Relaxed point defects in ScHf4N4 (I4/m)

Each is one defect in a periodic cell, named by the atoms that it adds and removes. Nearby atoms may have rearranged, and its site needn't be the most stable one. Unless it was free, the lattice is the bulk crystal's, which may come from another functional.

Pd in place of one Sc atom (Hf32N32PdSc7), relaxed in r2SCAN:
72
Lattice="-7.1838 7.1838 0 7.1838 0 8.9952 14.3677 14.3677 17.9904" pbc="T T T"
N -1.439 4.327 2.231
Hf -4.918 8 2.249
Hf 1.369 2.807 4.484
N 0.713 5.012 4.485
N -2.17 6.477 4.485
Hf -2.792 8.549 4.487
Sc 3.595 3.594 6.721
Hf 0.803 4.96 6.743
Hf 2.229 7.986 6.743
Hf -0.796 9.411 6.743
N -1.424 11.484 6.732
N 4.335 1.397 6.752
N 2.855 5.79 6.752
N 6.403 2.269 8.956
Hf 5.798 4.437 8.976
Hf 2.772 5.872 8.99
N 4.998 6.499 8.982
N 2.27 7.97 8.956
Hf 4.438 8.575 8.976
Hf 1.317 9.955 8.99
N 0.69 12.18 8.982
N 8.591 2.877 11.229
Hf 7.963 4.968 11.226
Hf 4.969 6.411 11.226
N 4.328 8.628 11.226
Hf 6.412 9.404 11.226
Sc 3.595 10.778 11.25
N 5.783 11.495 11.229
N 2.863 12.927 11.226
Hf 2.221 15.145 11.226
Hf 9.983 5.823 13.482
Sc 7.187 7.186 13.486
N 9.361 7.895 13.48
N 6.478 9.359 13.48
Hf 8.55 9.981 13.482
Hf 5.821 11.565 13.48
N 7.895 12.201 13.478
N 5.018 13.661 13.478
Hf 4.382 15.736 13.48
Hf 12.139 6.406 15.727
N 11.485 8.614 15.727
N 8.583 10.038 15.747
Sc 10.779 10.778 15.717
Hf 7.967 12.138 15.727
N 10.073 12.942 15.727
Hf 9.419 15.15 15.727
Hf 6.407 16.601 15.727
N 5.792 18.702 15.747
N 13.684 9.376 17.977
Hf 13.058 11.601 17.985
Hf 9.936 12.98 17.971
N 12.104 13.585 17.951
Sc 7.187 14.37 17.961
N 9.377 15.056 17.977
Hf 11.602 15.683 17.985
Hf 8.577 17.118 17.971
N 7.972 19.287 17.951
Pd 14.372 14.37 19.018
N 15.813 10.045 20.221
Hf 15.185 12.107 20.239
Hf 12.109 13.556 20.239
N 11.496 15.774 20.224
Hf 13.557 16.632 20.239
Sc 10.779 17.961 20.245
N 10.062 20.149 20.224
Hf 17.176 13.004 22.475
Sc 14.371 14.37 22.455
N 16.54 15.078 22.473
N 13.663 16.539 22.473
Hf 13.008 18.758 22.478
Hf 19.329 13.57 24.734
N 15.799 17.255 24.722

Pd in place of one Hf atom (Hf31N32PdSc8), relaxed in r2SCAN:
72
Lattice="-7.1838 7.1838 0 7.1838 0 8.9952 14.3677 14.3677 17.9904" pbc="T T T"
N -1.411 4.287 2.236
Hf -4.974 8.004 2.201
Hf 1.342 2.79 4.542
N 0.709 5.006 4.487
N -2.183 6.463 4.49
Sc -0.014 7.174 4.496
Hf -2.816 8.53 4.507
Sc 3.582 3.58 6.735
N 4.305 1.421 6.754
Hf 0.771 4.95 6.757
N 2.859 5.768 6.76
Hf 2.21 8.004 6.794
Hf -0.777 9.403 6.803
N -1.411 11.471 6.759
N 6.364 2.158 8.995
Hf 5.863 4.348 8.995
Hf 2.808 5.735 8.995
N 5.005 6.432 8.995
Sc 0.008 7.236 8.995
N 2.187 7.785 8.995
Hf 4.381 8.508 8.995
Pd 2.494 10.398 8.995
N 0.67 12.303 8.995
Hf 7.98 4.9 11.209
Hf 4.943 6.37 11.24
N 4.287 8.593 11.25
Hf 6.363 9.409 11.247
N 5.734 11.488 11.245
Hf 2.217 15.172 11.248
N 8.575 2.86 11.336
Sc 3.584 10.772 11.339
N 2.855 12.954 11.252
Hf 8.526 9.974 13.449
Hf 9.964 5.827 13.508
N 9.335 7.896 13.508
N 6.464 9.344 13.504
Hf 5.817 11.555 13.507
N 7.893 12.19 13.503
N 5 13.647 13.5
Sc 7.17 14.358 13.495
Hf 4.368 15.714 13.484
N 8.575 10.044 15.649
Sc 10.768 10.772 15.647
Hf 12.127 6.37 15.746
N 11.471 8.593 15.736
N 10.039 12.954 15.734
Hf 9.401 15.172 15.738
Hf 6.363 16.593 15.738
N 5.734 18.672 15.741
Hf 7.98 12.084 15.776
Sc 14.339 7.219 17.99
N 13.62 9.368 17.99
Hf 12.967 11.561 17.99
Hf 9.965 13.039 17.99
N 12.169 13.654 17.99
N 9.297 15.084 17.99
Hf 11.51 15.726 17.99
Hf 8.528 17.176 17.99
N 7.866 19.4 17.99
N 15.759 10.061 20.224
Hf 15.138 12.134 20.229
Hf 12.121 13.576 20.238
N 11.489 15.789 20.232
Hf 13.591 16.587 20.183
N 10.043 20.136 20.226
Sc 10.765 17.948 20.251
Hf 17.148 13.01 22.473
N 16.519 15.08 22.473
N 13.648 16.528 22.477
Hf 13.001 18.739 22.473
Hf 19.305 13.576 24.738
N 15.759 17.245 24.752

Pd in place of one N atom (Hf32N31PdSc8), relaxed in r2SCAN:
72
Lattice="-7.1838 7.1838 0 7.1838 0 8.9952 14.3677 14.3677 17.9904" pbc="T T T"
N -1.45 4.288 2.296
Hf -4.946 7.961 2.256
Hf 1.365 2.775 4.519
N -2.165 6.475 4.492
Sc 0 7.188 4.501
Hf -2.808 8.546 4.487
N 0.722 4.999 4.581
N 4.31 1.407 6.725
Sc 3.585 3.578 6.714
N 2.875 5.765 6.738
Hf 2.238 7.961 6.74
N -1.45 11.472 6.699
Hf 0.789 4.944 6.76
Hf -0.786 9.417 6.752
N 6.46 2.13 8.995
Hf 5.521 4.263 8.995
Hf 2.793 5.819 8.995
N 4.969 6.48 8.995
N 2.169 7.854 8.995
Hf 4.351 8.565 8.995
Hf 1.375 9.832 8.995
Pd 0.662 12.309 8.995
Hf 4.984 6.37 11.226
N 4.312 8.604 11.249
Hf 6.392 9.419 11.244
Sc 3.577 10.788 11.209
N 5.767 11.497 11.239
Hf 2.223 15.148 11.235
N 8.603 2.856 11.274
N 2.894 12.957 11.268
Hf 8.002 4.94 11.443
N 7.906 12.183 13.41
Hf 10.016 5.825 13.508
N 9.367 7.889 13.499
N 6.461 9.346 13.484
Hf 8.549 9.959 13.471
Hf 5.813 11.56 13.474
N 5.019 13.659 13.498
Hf 4.376 15.73 13.503
Hf 8.002 12.124 15.543
N 11.496 8.604 15.737
N 8.603 10.04 15.711
N 10.077 12.957 15.718
Hf 6.392 16.603 15.741
N 5.767 18.681 15.746
Hf 12.168 6.37 15.759
Sc 10.761 10.788 15.777
Hf 9.407 15.148 15.75
Sc 14.288 7.409 17.99
N 13.621 9.436 17.99
Hf 13.014 11.568 17.99
Hf 10.195 13.077 17.99
N 12.268 13.692 17.99
Sc 14.365 14.348 17.99
N 9.388 15.115 17.99
Hf 11.569 15.753 17.99
Hf 8.572 17.2 17.99
N 7.908 19.387 17.99
N 15.792 10.066 20.233
Hf 15.157 12.128 20.226
Hf 13.582 16.601 20.233
N 10.059 20.132 20.248
Hf 12.159 13.585 20.252
N 11.494 15.775 20.26
Sc 10.769 17.945 20.272
Hf 17.199 13.009 22.473
Sc 14.368 14.372 22.484
N 16.551 15.073 22.482
N 13.645 16.53 22.496
Hf 12.997 18.744 22.507
Hf 19.343 13.585 24.724
N 15.792 17.25 24.743
